Relaxed structures from a DFT study of gaseous cyclopentanone

They can include metastable forms and fragments. An ion may have rearranged or come apart. Learned potentials proposed many of the starting structures.

The neutral form of the molecule with SMILES O=C1CCCC1 (5 C, 8 H and 1 O atoms, singlet), relaxed in ωB97X-D3(BJ):
14
pbc="F F F"
O -1.209 2.253 -0.148
C -0.639 1.191 -0.077
C -1.31 -0.173 0.074
C -0.164 -1.134 0.413
C 1.055 -0.525 -0.308
C 0.874 0.986 -0.124
H -1.761 -0.417 -0.904
H -2.129 -0.13 0.807
H 0.013 -1.138 1.502
H -0.363 -2.173 0.111
H 2.013 -0.9 0.082
H 1.017 -0.78 -1.381
H 1.272 1.321 0.85
H 1.333 1.619 -0.897

The cation of the molecule with SMILES O=C1CCCC1 (5 C, 8 H and 1 O atoms, charge +1, doublet), relaxed in ωB97X-D3(BJ):
14
pbc="F F F"
O -1.812 1.746 0.212
C -0.96 0.925 0.11
C -1.194 -0.602 -0.027
C 0.205 -1.179 0.216
C 1.152 -0.13 -0.367
C 0.565 1.209 0.094
H -1.528 -0.698 -1.078
H -2.013 -0.923 0.634
H 0.377 -1.314 1.295
H 0.295 -2.166 -0.263
H 2.189 -0.23 -0.012
H 1.169 -0.177 -1.467
H 0.776 1.433 1.158
H 0.779 2.107 -0.504

The neutral form of the molecule with SMILES O=C1[CH]CCC1 (5 C, 7 H and 1 O atoms, doublet), relaxed in ωB97X-D3(BJ):
13
pbc="F F F"
O -2.044 0.185 1.631
C -1.054 0.1 0.911
C 0.192 -0.559 1.24
C 1.174 -0.433 0.126
C 0.309 -0.017 -1.09
C -0.907 0.704 -0.488
H 0.375 -1.031 2.208
H 1.917 0.352 0.373
H 1.755 -1.355 -0.045
H 0.866 0.596 -1.813
H -0.025 -0.924 -1.62
H -1.836 0.595 -1.066
H -0.722 1.786 -0.367

The cation of the molecule with SMILES O=C1[CH]CCC1 (5 C, 7 H and 1 O atoms, charge +1, singlet), relaxed in ωB97X-D3(BJ):
13
pbc="F F F"
O -2.516 -0.937 -0.015
C -1.705 -0.282 -0.416
C 0.402 0.033 1.702
C 1.059 -0.409 0.626
C 0.719 -0.113 -0.811
C -0.669 0.543 -0.995
H 0.722 -0.25 2.708
H -0.457 0.714 1.66
H 1.939 -1.048 0.763
H 1.448 0.584 -1.258
H 0.765 -1.033 -1.415
H -0.951 0.674 -2.057
H -0.754 1.524 -0.492

The anion of the molecule with SMILES O=C1[CH]CCC1 (5 C, 7 H and 1 O atoms, charge -1, singlet), relaxed in ωB97X-D3(BJ):
13
pbc="F F F"
O -2.092 0.248 1.629
C -1.033 0.074 0.95
C 0.159 -0.583 1.231
C 1.182 -0.426 0.13
C 0.317 -0.011 -1.083
C -0.9 0.691 -0.468
H 0.378 -1.041 2.201
H 1.945 0.364 0.334
H 1.764 -1.344 -0.095
H 0.867 0.607 -1.818
H -0.019 -0.923 -1.608
H -1.833 0.561 -1.043
H -0.736 1.782 -0.359
